Relaxed structures from a DFT study of these cases:
- an O vacancy with added 2 F near the interface of amorphous HfO2 on amorphous InGa3Zn2O8
- an O vacancy near the interface of amorphous HfO2 on amorphous InGa3Zn2O8

They can include metastable forms and reference structures, such as a clean host or a free molecule. Learned potentials proposed many of the starting structures, and made any amorphous part.

A periodic cell (F2Ga30Hf40In10O159Zn20), relaxed in r2SCAN:
261
Lattice="11 0 0 0 11 0 0 0 25.96" pbc="T T T"
O 6.33 8.355 0.01
Ga 0.886 4.836 0.207
O 0.642 1.319 0.364
Ga 1.834 9.336 0.561
O 4.531 5.734 0.73
O 4.296 10.984 0.66
O 0.614 7.984 0.776
O 10.287 5.819 0.943
O 3.481 8.457 0.911
Zn 4.773 1.885 1
In 9.734 2.443 1.1
O 7.69 9.954 1.343
Zn 7.285 0.856 1.743
O 1.852 5.497 1.691
O 7.197 5.876 1.714
Zn 7.098 7.97 1.812
In 9.779 9.832 1.852
O 1.023 10.35 1.923
Ga 1.401 1.298 2.124
O 6.229 2.62 2.143
Zn 5.734 4.574 2.099
Ga 4.52 9.782 2.102
O 3.159 2.025 2.175
Ga 0.52 6.768 2.271
O 9.075 7.784 2.332
O 0.584 3.037 2.371
O 9.334 0.873 2.483
O 8.882 3.723 2.548
Ga 8.905 5.603 2.545
In 3.478 6.771 2.474
Zn 2.656 3.84 2.702
O 5.244 8.089 2.857
O 5.775 0.068 3.004
O 1.71 7.869 3.146
O 4.258 4.908 3.373
O 3.341 10.178 3.463
Zn 7.564 2.861 3.65
O 10.601 5.79 3.557
Zn 4.053 1.017 3.72
Ga 1.5 9.68 3.72
Ga 0.182 4.067 3.893
O 1.179 0.777 4.048
O 10.296 9.665 3.993
O 8.181 6.056 4.294
In 10.095 0.816 4.524
O 1.918 4.269 4.55
In 9.07 7.956 4.495
Ga 6.761 10.679 4.495
Ga 5.47 7.909 4.71
O 7.12 8.908 4.669
O 3.473 6.91 4.853
O 8.032 1.006 4.953
O 10.222 2.981 5.024
O 6.591 3.576 5.092
Ga 3.481 5.06 5.163
O 3.701 1.996 5.271
Ga 7.214 5.197 5.563
O 1.6 9.342 5.561
O 5.904 6.459 5.705
O 5.9 0.259 6.005
In 1.904 1.302 6.02
Ga 2.758 8.064 6.078
Zn 5.071 2.921 6.207
O 4.575 8.72 6.309
O 9.712 7.94 6.461
O 10.837 0.382 6.567
Zn 0.008 9.351 6.668
Ga 7.499 1.138 6.805
Ga 10.415 3.423 6.802
O 4.097 4.569 6.832
Ga 4.736 10.404 7.111
O 10.493 5.198 7.199
O 3.016 0.011 7.343
O 1.075 2.765 7.266
O 7.908 5.197 7.293
Zn 5.619 7.23 7.403
O 6.334 2.343 7.59
O 9.109 2.327 7.621
Ga 9.079 6.638 7.609
O 1.997 7.509 7.65
O 8.344 10.786 7.823
Zn 0.879 5.943 8.175
O 7.369 7.671 8.216
Ga 9.99 0.618 8.288
O 0.336 9.866 8.63
O 5.761 10.421 8.621
In 7.679 3.619 8.738
Ga 4.172 4.699 8.794
O 4.505 6.703 8.878
Ga 7.43 9.444 8.854
Ga 2.161 10.402 8.871
Zn 1.727 2.698 9.003
O 3.751 2.892 9.082
Zn 5.462 1.583 9.185
O 10.147 6.906 9.192
Ga 2.809 7.45 9.377
O 5.986 4.67 9.549
O 2.293 5.52 9.467
O 3.414 9.237 9.573
O 1.864 0.875 9.839
Ga 10.68 8.732 9.987
O 9.988 1.027 10.134
O 7.174 2.05 10.139
In 6.324 6.675 10.146
O 8.913 9.35 10.119
O 8.813 4.16 10.499
O 1.297 7.853 10.526
O 6.409 8.862 10.48
Ga 4.852 9.952 10.644
Ga 9.518 5.863 10.669
O 4.776 0.775 10.754
O 1.164 3.209 10.785
Ga 8.345 0.924 10.999
In 3.321 2.153 11.183
O 8.136 6.883 11.204
Ga 1.825 4.953 11.29
Zn 0.704 0.497 11.355
O 3.565 4.261 11.42
O 10.968 5.373 11.642
Zn 7.268 3.464 11.715
Ga 7.931 8.79 11.688
O 0.063 9.614 11.806
O 5.141 6.718 11.852
In 10.367 3.049 12.089
O 7.735 10.656 12.207
Ga 1.099 8.058 12.419
O 4.59 9.521 12.398
O 2.39 0.809 12.514
O 8.372 2.033 12.541
Ga 4.767 5.087 12.477
O 2.023 6.355 12.752
O 10.99 1.304 13.134
O 6.087 3.973 13.082
Zn 5.638 8.101 13.138
F 3.918 2.619 13.437
O 1.204 3.719 13.416
O 7.547 8.291 13.418
O 10.582 7.453 13.454
Zn 3.296 10.319 13.47
Zn 10.495 10.367 13.483
O 9.492 4.284 13.605
Hf 0.171 5.485 13.788
O 2.155 8.709 13.849
Hf 7.557 0.676 14.046
Hf 1.962 1.99 14.152
O 4.169 5.416 14.252
Zn 8.947 7.555 14.51
Hf 3.036 7.062 14.64
O 8.981 10.59 14.759
O 4.855 7.971 14.921
F 5.883 1.933 14.98
O 3.226 0.422 15.083
Hf 5.036 3.848 15.075
O 0.473 10.461 15.159
O 6.196 10.535 15.244
O 8.591 2.069 15.276
O 1.543 5.818 15.29
Hf 8.669 4.129 15.504
O 6.879 4.945 15.542
O 9.928 5.766 15.545
O 3.124 3.128 15.653
O 0.8 1.893 15.844
Hf 10.094 0.851 16.043
O 7.973 7.785 16.177
Hf 6.174 8.692 16.27
Hf 4.713 0.462 16.383
O 2.574 7.803 16.566
Hf 1.095 9.286 16.562
O 10.717 7.846 16.861
O 10.962 3.912 17.007
Hf 0.456 5.929 16.98
O 5.265 3.936 17.118
Hf 1.892 2.963 17.251
O 4.702 9.732 17.36
O 8.395 4.261 17.546
O 5.437 7.202 17.547
O 10.281 10.278 17.503
O 6.073 1.188 17.721
Hf 6.715 5.532 17.727
O 9.547 1.712 17.847
O 3.528 1.737 17.9
Hf 8.956 8.422 17.892
O 2.196 10.143 17.912
O 2.096 4.884 17.973
O 7.332 9.638 17.987
Hf 3.615 8.091 18.386
O 1.058 1.68 18.7
O 8.122 6.769 18.719
Hf 5.288 2.801 18.834
Hf 9.966 3.575 18.793
O 10.688 5.722 18.891
O 1.639 7.639 19.085
Hf 10.247 0.417 19.245
Hf 6.617 0.064 19.389
Hf 2.739 0.457 19.405
O 6.037 4.742 19.412
O 3.784 6.412 19.598
O 10.037 8.369 19.627
O 7.009 2.119 19.866
Hf 1.734 5.668 19.878
O 4.724 0.944 20.039
O 3.617 9.435 19.98
O 8.778 4.455 20.146
O 0.726 3.905 20.248
O 0.873 10.666 20.228
O 8.521 10.786 20.155
O 4.168 3.412 20.437
Hf 9.398 6.392 20.434
O 9.894 2.061 20.452
Hf 0.809 8.699 20.646
O 6.267 9.816 21.029
Hf 4.706 5.312 21.127
O 2.384 1.591 21.172
O 0.341 6.709 21.318
Hf 7.655 3.279 21.375
O 8.091 7.652 21.367
Hf 0.588 2.361 21.504
O 2.641 5.57 21.703
Hf 4.443 9.043 21.842
Hf 8.181 9.598 21.879
Hf 4.227 2.015 22.04
O 6.588 4.884 21.97
O 5.317 7.17 21.975
O 10.306 9.45 22.013
O 2.334 8.395 22.063
O 9.056 5.541 22.393
O 6.239 2.138 22.536
O 4.229 10.951 22.523
O 4.227 3.975 22.905
Hf 7.23 6.631 22.94
O 8.713 2.779 23.018
O 0.474 3.497 23.124
Hf 1.672 6.73 23.077
O 0.445 0.94 23.229
O 7.263 8.665 23.534
O 8.718 10.744 23.546
Hf 10.728 10.165 23.821
Hf 9.642 4.391 23.933
O 3.184 1.701 24.038
O 0.376 8.192 23.967
O 4.301 8.902 24.014
Hf 7.115 2.171 24.442
O 3.14 6.349 24.391
O 0.339 5.775 24.504
O 5.824 5.95 24.469
Hf 3.934 10.838 24.558
O 6.082 0.276 24.685
Hf 1.276 2.185 24.655
O 8.561 6.455 24.67
Hf 4.16 4.47 24.797
O 1.916 10.268 24.947
O 8.039 3.887 25.138
Hf 7.519 9.95 25.18
O 5.427 2.982 25.406
Hf 10.229 7.342 25.396
Hf 4.662 7.449 25.373
O 10.694 3.484 25.537
O 2.345 3.823 25.474
O 9.642 9.39 25.553
Zn 7.226 5.482 25.822
O 8.216 1.232 25.905

A periodic cell (F2Ga30Hf40In10O159Zn20), relaxed in r2SCAN:
261
Lattice="11 0 0 0 11 0 0 0 25.96" pbc="T T T"
O 6.334 8.366 0.01
Ga 0.899 4.835 0.204
O 0.65 1.308 0.344
Ga 1.833 9.335 0.544
O 4.534 5.732 0.74
O 4.279 10.976 0.654
O 0.603 7.99 0.79
O 10.288 5.813 0.95
O 3.474 8.447 0.907
Zn 4.772 1.874 0.991
In 9.736 2.44 1.077
O 7.699 9.949 1.344
Zn 7.287 0.846 1.727
O 1.845 5.484 1.7
O 7.185 5.857 1.721
Zn 7.089 7.958 1.804
In 9.787 9.813 1.835
O 1.03 10.339 1.919
Ga 1.397 1.276 2.109
O 6.23 2.604 2.138
Zn 5.719 4.558 2.095
Ga 4.5 9.761 2.089
O 3.152 2.006 2.165
Ga 0.512 6.755 2.275
O 9.057 7.768 2.328
O 0.583 3.016 2.358
O 9.346 0.862 2.46
O 8.896 3.711 2.55
Ga 8.899 5.596 2.534
In 3.47 6.751 2.464
Zn 2.638 3.812 2.705
O 5.227 8.066 2.859
O 5.756 0.045 2.967
O 1.702 7.852 3.154
O 4.238 4.877 3.377
O 3.336 10.152 3.47
Zn 7.567 2.838 3.634
O 10.588 5.78 3.563
Zn 4.04 0.992 3.704
Ga 1.496 9.66 3.727
Ga 0.151 4.045 3.868
O 1.163 0.747 4.043
O 10.29 9.637 3.981
O 8.165 6.042 4.288
In 10.066 0.785 4.496
In 9.049 7.942 4.488
Ga 6.726 10.639 4.456
O 1.88 4.237 4.557
Ga 5.435 7.88 4.712
O 7.09 8.877 4.679
O 7.985 0.979 4.906
O 3.441 6.873 4.854
O 10.209 2.946 5.004
O 6.586 3.551 5.08
O 3.655 2.005 5.227
Ga 3.442 5.03 5.155
Ga 7.187 5.183 5.539
O 1.596 9.31 5.582
O 5.864 6.427 5.707
O 5.818 0.235 5.941
In 1.877 1.291 5.997
Zn 5.038 2.909 6.141
Ga 2.719 7.999 6.096
O 4.532 8.676 6.317
O 10.798 0.328 6.52
O 9.685 7.903 6.459
Ga 7.398 1.107 6.745
Zn 10.994 9.3 6.67
Ga 10.374 3.391 6.778
O 4.052 4.53 6.834
Ga 4.698 10.366 7.093
O 10.457 5.145 7.235
O 1.002 2.68 7.293
O 7.872 5.174 7.273
O 3.006 0.057 7.363
Zn 5.588 7.2 7.412
O 9.011 2.305 7.526
O 6.24 2.308 7.558
Ga 9.046 6.611 7.613
O 1.97 7.391 7.658
O 8.27 10.73 7.706
Ga 9.879 0.603 8.146
Zn 0.853 5.86 8.223
O 7.332 7.613 8.225
O 0.352 9.813 8.62
O 5.754 10.351 8.575
In 7.618 3.587 8.666
Ga 4.139 4.677 8.77
Ga 7.396 9.399 8.8
O 4.474 6.647 8.89
Ga 2.15 10.387 8.866
Zn 1.675 2.683 9.025
Zn 5.316 1.579 9.141
O 3.671 2.92 9.178
O 10.145 6.879 9.185
Ga 2.75 7.397 9.411
O 3.393 9.162 9.456
O 5.947 4.607 9.601
O 2.283 5.481 9.559
O 1.823 0.815 9.923
O 9.851 1.004 9.949
Ga 10.671 8.688 9.979
O 8.878 9.27 10.035
O 7.044 2.021 10.068
In 6.232 6.625 10.21
O 8.766 4.165 10.431
O 6.337 8.831 10.504
O 4.504 0.646 10.551
O 1.288 7.871 10.601
Ga 4.748 9.857 10.616
Ga 9.478 5.871 10.655
O 1.026 3.186 10.754
Ga 8.277 0.981 10.929
Zn 0.417 0.443 11.108
O 8.072 6.85 11.191
In 3.171 2.026 11.276
Ga 1.742 4.871 11.342
Zn 7.076 3.484 11.531
O 10.925 5.406 11.646
Ga 7.902 8.761 11.626
O 3.378 4.055 11.764
O 10.954 9.596 11.819
O 5.037 6.617 11.918
In 10.162 3.208 12.046
O 7.966 10.642 12.161
O 4.281 9.338 12.317
O 8.253 2.133 12.44
Ga 1.037 8.106 12.519
Ga 4.607 5.027 12.637
O 10.753 1.233 12.712
O 2.027 6.372 12.819
F 5.511 0.993 12.933
O 2.512 1.07 12.991
O 6.031 3.936 13.014
Zn 5.554 8.104 13.128
Zn 9.821 10.529 13.136
O 0.949 3.693 13.366
O 10.466 7.444 13.408
O 7.461 8.316 13.354
Zn 3.394 10.418 13.54
O 9.386 4.504 13.637
Hf 0.165 5.564 13.845
Hf 7.174 0.937 13.941
O 1.953 8.659 14.115
Hf 1.146 1.898 14.222
Zn 8.803 7.429 14.433
O 4.305 5.285 14.479
Hf 3.128 6.976 14.698
O 8.715 10.848 14.729
O 4.902 8.013 14.962
O 7.447 2.58 15.096
Hf 5.814 3.993 15.123
F 4.81 2.134 15.192
O 10.245 2.391 15.213
O 0.474 0.074 15.292
O 1.626 5.737 15.31
O 6.068 10.72 15.348
O 3.163 10.585 15.438
Hf 9.031 4.034 15.624
O 7.229 5.27 15.626
O 2.219 2.53 15.739
O 10.091 5.817 15.669
O 8.049 7.969 16.112
Hf 9.765 0.727 16.156
Hf 1.499 9.514 16.168
Hf 6.231 8.83 16.333
Hf 4.557 0.534 16.506
O 2.684 7.722 16.602
O 10.984 8.076 16.718
Hf 0.675 6.168 17.035
O 0.09 3.947 17.113
O 5.438 4.025 17.12
Hf 1.913 3.093 17.531
O 8.45 4.258 17.608
O 5.534 7.287 17.572
O 10.226 10.322 17.58
O 6.088 1.229 17.72
O 4.886 9.821 17.678
Hf 6.847 5.64 17.78
Hf 9.157 8.479 17.787
O 9.426 1.76 17.906
O 7.505 9.703 17.944
O 2.274 10.114 17.883
O 3.573 1.837 17.986
O 2.283 5.039 18.005
Hf 3.679 8.127 18.409
O 1.012 1.619 18.617
O 8.258 6.84 18.673
Hf 5.383 2.861 18.835
Hf 9.988 3.618 18.82
O 10.763 5.769 18.878
O 1.687 7.61 19.061
Hf 6.595 0.032 19.327
Hf 10.219 0.433 19.28
Hf 2.755 0.429 19.428
O 6.121 4.802 19.458
O 10.131 8.415 19.608
O 3.876 6.514 19.686
O 7.027 2.129 19.874
Hf 1.81 5.699 19.921
O 4.74 0.933 20.055
O 0.869 3.862 20.135
O 3.449 9.456 20.071
O 8.852 4.522 20.207
O 8.49 10.833 20.191
O 0.878 10.723 20.251
O 4.231 3.441 20.428
Hf 9.474 6.47 20.429
O 9.921 2.119 20.478
Hf 0.925 8.741 20.604
O 6.245 9.766 20.979
O 2.418 1.618 21.146
Hf 4.78 5.33 21.156
O 0.411 6.741 21.303
O 8.107 7.67 21.346
Hf 7.7 3.285 21.363
Hf 0.627 2.383 21.508
O 2.691 5.577 21.738
Hf 4.453 9.036 21.867
Hf 8.187 9.614 21.856
Hf 4.275 2.011 22.012
O 6.655 4.889 22.013
O 5.358 7.174 22.029
O 10.328 9.461 21.988
O 2.348 8.403 22.127
O 9.143 5.63 22.43
O 6.278 2.137 22.533
O 4.259 10.953 22.525
O 4.273 3.967 22.903
O 8.741 2.807 23.019
Hf 7.277 6.654 22.95
O 0.507 3.532 23.104
Hf 1.678 6.738 23.091
O 0.467 0.958 23.205
O 7.284 8.681 23.531
O 8.732 10.755 23.533
Hf 10.735 10.171 23.791
Hf 9.659 4.413 23.935
O 3.199 1.706 24.027
O 0.365 8.192 23.968
O 4.321 8.909 24.021
Hf 7.13 2.181 24.438
O 3.15 6.348 24.405
O 0.353 5.784 24.527
O 5.837 5.946 24.482
Hf 1.294 2.188 24.648
Hf 3.941 10.847 24.554
O 6.09 0.288 24.694
O 8.555 6.46 24.706
Hf 4.176 4.468 24.788
O 1.923 10.264 24.93
O 8.068 3.881 25.156
Hf 7.532 9.96 25.175
O 5.443 2.985 25.411
Hf 4.675 7.443 25.369
Hf 10.229 7.351 25.401
O 10.715 3.482 25.524
O 2.361 3.821 25.473
O 9.648 9.399 25.545
Zn 7.223 5.462 25.83
O 8.229 1.225 25.895

A periodic cell (F2Ga30Hf40In10O159Zn20), relaxed in r2SCAN:
261
Lattice="11 0 0 0 11 0 0 0 25.96" pbc="T T T"
O 6.328 8.383 0.01
Ga 0.884 4.835 0.219
O 0.657 1.317 0.355
Ga 1.842 9.326 0.548
O 4.539 5.731 0.735
O 4.29 10.973 0.66
O 0.602 7.99 0.794
O 3.484 8.443 0.914
Zn 4.778 1.871 0.993
O 10.286 5.809 0.966
In 9.737 2.434 1.079
O 7.708 9.952 1.342
Zn 7.29 0.842 1.719
O 1.854 5.492 1.7
O 7.195 5.854 1.716
Zn 7.109 7.957 1.796
In 9.806 9.809 1.824
O 1.052 10.341 1.912
Ga 1.415 1.278 2.115
O 6.239 2.595 2.133
Zn 5.744 4.552 2.105
Ga 4.526 9.757 2.092
O 3.172 2.009 2.181
Ga 0.519 6.756 2.281
O 9.078 7.773 2.312
O 9.371 0.85 2.447
O 0.605 3.023 2.363
Ga 8.911 5.576 2.525
In 3.485 6.761 2.465
O 8.894 3.694 2.554
Zn 2.658 3.823 2.7
O 5.262 8.062 2.859
O 5.775 0.038 2.981
O 1.71 7.845 3.167
O 4.263 4.89 3.37
O 3.354 10.14 3.462
Zn 7.572 2.802 3.636
O 10.598 5.775 3.57
Zn 4.046 0.98 3.716
Ga 1.512 9.654 3.722
Ga 0.196 4.05 3.88
O 1.195 0.733 4.043
O 10.341 9.622 3.965
O 8.171 6.047 4.261
Ga 6.769 10.617 4.449
In 10.103 0.776 4.475
In 9.111 7.922 4.479
O 1.923 4.269 4.552
Ga 5.496 7.849 4.709
O 7.147 8.858 4.678
O 3.497 6.907 4.848
O 8.017 0.984 4.868
O 10.269 2.928 5.003
O 6.579 3.526 5.073
Ga 3.483 5.062 5.149
O 3.662 1.917 5.289
Ga 7.228 5.149 5.513
O 1.694 9.356 5.596
O 5.894 6.38 5.702
O 5.884 0.216 5.949
In 1.916 1.125 6.048
Ga 2.82 8.04 6.114
Zn 5.03 2.891 6.162
O 4.637 8.667 6.335
O 9.813 7.851 6.431
O 10.84 0.242 6.489
Ga 7.436 1.139 6.71
Zn 0.102 9.242 6.711
Ga 10.454 3.37 6.772
O 4.055 4.527 6.824
Ga 4.821 10.349 7.13
O 8.025 5.102 7.188
O 10.626 5.121 7.192
O 1.001 2.523 7.347
Zn 5.692 7.16 7.416
O 9.041 2.293 7.462
O 3.125 10.977 7.454
O 6.268 2.297 7.559
Ga 9.177 6.541 7.569
O 8.304 10.722 7.629
O 2.117 7.402 7.691
Ga 9.901 0.632 8.044
O 7.474 7.539 8.133
Zn 0.993 5.848 8.217
In 7.666 3.597 8.649
O 0.581 9.695 8.627
O 5.85 10.251 8.635
Ga 4.18 4.668 8.75
Ga 7.534 9.321 8.697
O 4.58 6.669 8.899
Zn 1.769 2.603 9.039
Ga 2.321 10.323 8.98
Zn 5.365 1.699 9.224
O 3.731 2.895 9.155
O 10.282 6.798 9.162
Ga 2.9 7.383 9.445
O 5.973 4.609 9.492
O 2.421 5.449 9.563
O 9.96 0.94 9.829
O 3.507 9.142 9.774
Ga 10.808 8.582 9.914
O 9.031 9.155 9.861
O 1.922 0.76 9.994
O 7.114 2.081 10.074
In 6.338 6.522 10.236
O 8.841 4.21 10.295
O 6.472 8.649 10.433
O 4.655 0.656 10.64
Ga 9.607 5.816 10.643
O 1.389 7.741 10.612
Ga 5.073 9.892 10.578
O 1.236 3.161 10.807
Ga 8.415 1.039 10.854
Zn 0.402 0.256 11.005
O 8.21 6.803 11.253
In 3.204 1.958 11.351
Ga 1.929 4.858 11.362
Ga 8.101 8.702 11.467
Zn 7.301 3.383 11.681
O 0.029 5.305 11.682
O 3.566 3.984 11.765
O 10.942 9.461 11.783
O 7.859 10.573 11.765
O 5.096 6.554 11.949
In 10.423 3.151 12.059
O 8.659 2.18 12.253
Ga 1.105 8.008 12.476
O 10.987 1.122 12.635
O 5.117 9.691 12.56
Ga 4.751 4.929 12.72
O 2.129 6.192 12.838
O 2.703 0.94 13.073
F 6.097 1.366 13.087
O 6.302 4.053 13.095
Zn 5.757 7.837 13.192
O 7.599 8.52 13.304
Zn 10.179 10.483 13.399
O 1.062 3.544 13.538
O 10.609 7.39 13.459
Zn 3.468 10.198 13.453
Hf 6.805 10.642 13.587
O 9.55 4.418 13.77
Hf 0.269 5.478 13.894
O 2.255 8.546 13.859
Hf 1.187 1.657 14.247
O 4.386 5.125 14.541
Zn 8.981 7.534 14.522
O 8.62 10.807 14.503
Hf 3.239 6.816 14.712
O 0.502 10.712 14.899
O 5.004 7.834 14.959
Hf 6.056 3.785 15.168
F 4.861 2.049 15.31
O 10.314 2.159 15.339
O 1.689 5.677 15.39
O 3.302 10.32 15.35
O 5.954 10.524 15.419
O 7.694 2.564 15.556
O 7.322 5.23 15.678
O 10.152 5.977 15.696
Hf 9.197 4.095 15.758
O 2.338 1.984 15.868
Hf 8.963 1.028 16.09
O 8.009 8.063 16.078
Hf 1.556 9.541 16.075
Hf 6.127 8.777 16.49
Hf 4.216 0.549 16.592
O 2.683 7.7 16.594
O 0.014 8.216 16.767
O 0.043 3.989 17.013
O 5.512 3.996 17.138
Hf 0.725 6.296 17.079
Hf 1.824 3.054 17.429
O 9.786 10.526 17.401
O 5.456 7.183 17.634
O 2.247 10.568 17.647
O 5.897 1.137 17.717
O 8.533 4.391 17.705
Hf 6.87 5.589 17.811
Hf 9.113 8.559 17.761
O 4.736 9.744 17.77
O 9.26 1.929 17.955
O 7.339 9.62 18.028
O 3.484 1.968 18.143
O 2.247 4.956 18.057
Hf 3.669 8.015 18.445
O 0.832 1.853 18.671
O 8.236 6.896 18.667
Hf 5.324 2.859 18.843
Hf 10.04 3.659 18.881
O 10.772 5.775 18.863
O 1.658 7.578 18.989
Hf 10.091 0.505 19.146
Hf 6.477 0.001 19.354
Hf 2.68 0.486 19.48
O 6.119 4.765 19.506
O 10.141 8.461 19.544
O 3.84 6.482 19.754
O 6.944 2.085 19.853
Hf 1.776 5.669 19.96
O 3.242 9.453 20.041
O 4.649 0.894 20.112
O 0.779 10.744 20.091
O 8.429 10.825 20.149
O 0.75 3.938 20.312
O 8.853 4.548 20.251
Hf 9.459 6.511 20.404
O 9.812 2.117 20.502
O 4.218 3.433 20.481
Hf 0.931 8.777 20.565
O 6.18 9.755 21.009
O 2.332 1.642 21.174
Hf 4.774 5.304 21.223
Hf 7.666 3.266 21.314
O 0.405 6.793 21.27
O 8.09 7.697 21.324
Hf 0.514 2.357 21.547
O 2.657 5.57 21.781
Hf 8.171 9.634 21.835
Hf 4.381 9.026 21.881
Hf 4.23 2.01 22.04
O 6.667 4.889 22.042
O 5.335 7.183 22.04
O 10.332 9.482 21.958
O 2.314 8.416 22.144
O 9.163 5.703 22.448
O 6.241 2.131 22.522
O 4.182 10.942 22.528
O 4.264 3.979 22.935
Hf 7.285 6.672 22.95
O 8.706 2.835 22.994
O 0.463 3.519 23.14
Hf 1.648 6.742 23.104
O 0.451 0.951 23.228
O 7.304 8.688 23.532
O 8.726 10.764 23.515
Hf 10.717 10.16 23.781
Hf 9.637 4.427 23.928
O 3.186 1.709 24.045
O 0.324 8.186 23.964
O 4.325 8.912 24.01
Hf 7.114 2.191 24.422
O 3.128 6.369 24.418
O 0.339 5.787 24.543
O 5.83 5.959 24.479
Hf 3.929 10.848 24.563
O 6.078 0.291 24.675
Hf 1.279 2.2 24.659
O 8.538 6.461 24.728
Hf 4.162 4.482 24.822
O 1.927 10.245 24.932
O 8.053 3.879 25.152
Hf 7.528 9.973 25.171
O 5.433 2.99 25.414
Hf 4.678 7.449 25.364
Hf 10.21 7.352 25.417
O 10.693 3.49 25.534
O 2.348 3.825 25.488
O 9.642 9.407 25.541
Zn 7.203 5.454 25.827
O 8.216 1.223 25.879
